Relaxed surfaces of TaYNd2N4 (C2/c)

Miller indices refer to the conventional cell with roughly a = 12.1 Å, b = 6.8 Å, c = 5.8 Å, beta = 109.0°. A slab's termination, or an adsorbate's site, needn't be the most stable one. Unless it was free, the lattice is the bulk crystal's, which may come from another functional.

A (20-1) slab with N added as an adsorbate (17 N, 8 Nd, 4 Ta and 4 Y atoms), relaxed in RPBE with the first 16 atoms held:
33
Lattice="6.8969 0 0 -3.4484 6.9792 0 0 0 23.3091" pbc="T T F"
Nd 2.61 0.65 6.667
N 4.517 2.715 6.731
N 0.644 5.668 6.657
Nd 6.067 0.83 6.752
Y 2.562 4.196 6.768
N -2.408 5.728 6.759
N 0.807 2.574 7.015
Ta -0.928 4.286 7.029
N -0.806 4.153 8.989
N 2.439 0.972 9.126
Ta 0.946 2.474 9.094
N 2.441 4.04 9.052
N 6.155 0.974 9.217
Y 4.316 2.501 9.19
Nd 0.877 6.064 9.2
Nd -2.636 6.024 9.262
N 0.729 2.393 11.314
Nd -0.801 4.29 11.612
Y 2.532 0.864 11.727
N 4.467 2.405 11.697
Nd 2.562 4.3 11.673
Ta 6.067 0.844 11.778
N -2.713 6.272 11.799
N 1.027 6.274 11.809
N 6.14 0.936 13.74
N 2.699 0.931 14.026
Nd 4.383 2.657 14.121
N 2.802 4.597 14.11
N -1.035 4.69 14.075
Y 0.851 6.091 14.129
Ta -2.617 5.955 14.15
Nd 0.95 1.845 15.22
N -2.716 6.759 15.876

A (20-1) slab with N added as an adsorbate (17 N, 8 Nd, 4 Ta and 4 Y atoms), relaxed in RPBE with the first 16 atoms held:
33
Lattice="6.8969 0 0 -3.4484 6.9792 0 0 0 23.3091" pbc="T T F"
Nd 2.61 0.65 6.667
N 4.517 2.715 6.731
N 0.644 5.668 6.657
Nd 6.067 0.83 6.752
Y 2.562 4.196 6.768
N -2.408 5.728 6.759
N 0.807 2.574 7.015
Ta -0.928 4.286 7.029
N -0.806 4.153 8.989
N 2.439 0.972 9.126
Ta 0.946 2.474 9.094
N 2.441 4.04 9.052
N 6.155 0.974 9.217
Y 4.316 2.501 9.19
Nd 0.877 6.064 9.2
Nd -2.636 6.024 9.262
N 0.717 2.355 11.283
N 4.395 2.463 11.619
Y 2.545 0.839 11.66
Ta 5.899 0.998 11.722
Nd -0.702 4.3 11.681
Nd 2.639 4.312 11.675
N 1.11 6.339 11.756
N -2.543 6.139 12.09
N 5.88 1.233 13.61
N 2.162 3.934 13.92
Ta -2.008 6.092 14.139
N 2.654 0.705 14.198
Nd 4.151 2.723 14.252
Y 1.456 6.108 14.289
N -0.928 4.426 14.363
Nd 0.705 2.254 14.756
N 3.489 6.486 15.343

A (20-1) slab with N added as an adsorbate (17 N, 8 Nd, 4 Ta and 4 Y atoms), relaxed in RPBE with the first 16 atoms held:
33
Lattice="6.8969 0 0 -3.4484 6.9792 0 0 0 23.3091" pbc="T T F"
Nd 2.61 0.65 6.667
N 4.517 2.715 6.731
N 0.644 5.668 6.657
Nd 6.067 0.83 6.752
Y 2.562 4.196 6.768
N -2.408 5.728 6.759
N 0.807 2.574 7.015
Ta -0.928 4.286 7.029
N -0.806 4.153 8.989
N 2.439 0.972 9.126
Ta 0.946 2.474 9.094
N 2.441 4.04 9.052
N 6.155 0.974 9.217
Y 4.316 2.501 9.19
Nd 0.877 6.064 9.2
Nd -2.636 6.024 9.262
N 0.786 2.508 11.214
N 4.482 2.385 11.479
Ta 5.951 0.92 11.56
Y 2.572 0.902 11.662
N 1.055 6.359 11.737
Nd -0.799 4.299 11.788
N -2.711 6.28 11.791
Nd 2.615 4.221 11.976
N 6.216 1.06 13.516
Ta -2.623 6.497 13.936
N 4.678 4.405 14.025
N 2.433 0.532 14.099
N 1.201 4.199 14.098
Y 1.051 6.54 14.193
Nd -0.491 2.893 14.866
N 3.026 6.254 15.526
Nd 3.005 4.086 15.626

A (20-1) slab (16 N, 8 Nd, 4 Ta and 4 Y atoms), relaxed in RPBE with the first 16 atoms held:
32
Lattice="6.8969 0 0 -3.4484 6.9792 0 0 0 23.3091" pbc="T T F"
Nd 2.61 0.65 6.667
N 4.517 2.715 6.731
N 0.644 5.668 6.657
Nd 6.067 0.83 6.752
Y 2.562 4.196 6.768
N -2.408 5.728 6.759
N 0.807 2.574 7.015
Ta -0.928 4.286 7.029
N -0.806 4.153 8.989
N 2.439 0.972 9.126
Ta 0.946 2.474 9.094
N 2.441 4.04 9.052
N 6.155 0.974 9.217
Y 4.316 2.501 9.19
Nd 0.877 6.064 9.2
Nd -2.636 6.024 9.262
Nd -0.813 4.303 11.55
Y 2.58 0.845 11.619
N 0.74 2.37 11.59
Nd 2.571 4.257 11.61
Ta 5.953 0.878 11.713
N 4.458 2.374 11.685
N -2.642 6.171 11.822
N 1.009 6.287 11.756
N 6.088 0.771 13.793
Ta -2.52 6.04 13.781
N -1.041 4.598 14.049
Y 0.888 6.129 14.041
N 2.378 0.629 14.08
Nd 0.83 2.519 14.056
Nd 4.288 2.699 14.147
N 2.806 4.657 14.154
